Relaxed point defects in Ag2SnCdTe2Se2 (C2)

Each is one defect in a periodic cell, named by the atoms that it adds and removes. Nearby atoms may have rearranged, and its site needn't be the most stable one. Unless it was free, the lattice is the bulk crystal's, which may come from another functional.

One Te vacancy (Ag16Cd8Se16Sn8Te15), relaxed in r2SCAN+rVV10:
63
Lattice="9.0239 0 8.9148 -4.512 -12.2319 -4.4574 -4.6315 0 -22.1707" pbc="T T T"
Ag -6.905 -8.548 -24.023
Te -6.784 -10.676 -22.343
Se -4.658 -7.466 -20.052
Ag -2.488 -8.912 -19.934
Se -4.483 -1.453 -19.819
Sn -4.584 -12.143 -17.757
Te -2.301 -10.577 -17.746
Ag -4.671 -6.114 -17.726
Sn -0.124 -5.978 -17.679
Te -2.422 -4.484 -17.619
Se -0.171 -7.574 -15.65
Ag -2.309 -2.739 -15.46
Cd -2.44 -9.007 -15.425
Se -4.603 -7.494 -15.43
Se -0.057 -1.377 -15.421
Ag -4.711 -12.215 -13.31
Sn -0.104 -12.142 -13.291
Ag -0.103 -6.221 -13.342
Sn -4.526 -6.056 -13.285
Te -2.269 -4.472 -13.305
Te 2.106 -4.528 -13.243
Ag 4.022 -0.394 -13.197
Te -2.4 -10.614 -13.141
Cd 2.181 -8.981 -11.184
Se -4.515 -7.563 -11.179
Ag 2.231 -2.664 -11.205
Se -0.054 -1.365 -11.173
Se -0.066 -7.543 -10.997
Cd -2.333 -2.777 -11.036
Ag -2.278 -8.992 -10.859
Te 2.207 -4.378 -8.969
Sn -0.011 -6.009 -8.914
Sn -4.548 -12.144 -8.809
Te 2.213 -10.526 -8.836
Te -2.308 -4.491 -8.803
Te -2.179 -10.708 -8.7
Cd -2.369 -8.503 -7.057
Se 0.01 -7.487 -6.77
Se 4.463 -1.37 -6.708
Cd 2.25 -2.852 -6.606
Ag 2.237 -8.975 -6.531
Se 0.054 -1.336 -6.498
Te 1.995 -10.726 -4.464
Sn -0.634 -11.924 -4.435
Ag -0.097 -6.128 -4.433
Te 2.191 -4.544 -4.38
Ag 4.65 -0.127 -4.358
Cd 2.295 -9.037 -2.318
Ag 2.396 -2.756 -2.303
Se 0.049 -1.464 -2.284
Se 0.068 -7.509 -2.139
Se 4.521 -1.328 -2.03
Te 2.271 -4.42 -0.068
Ag 4.463 -6.119 -0.01
Sn 0.038 -6.019 -0.019
Te 2.222 -10.575 0.058
Se 4.541 -1.36 2.036
Ag 6.822 -2.622 2.157
Cd 2.455 -2.879 2.284
Se 4.369 -7.453 2.362
Te 6.768 -4.416 4.345
Ag 4.612 -0.144 4.359
Cd 6.791 -2.858 6.683
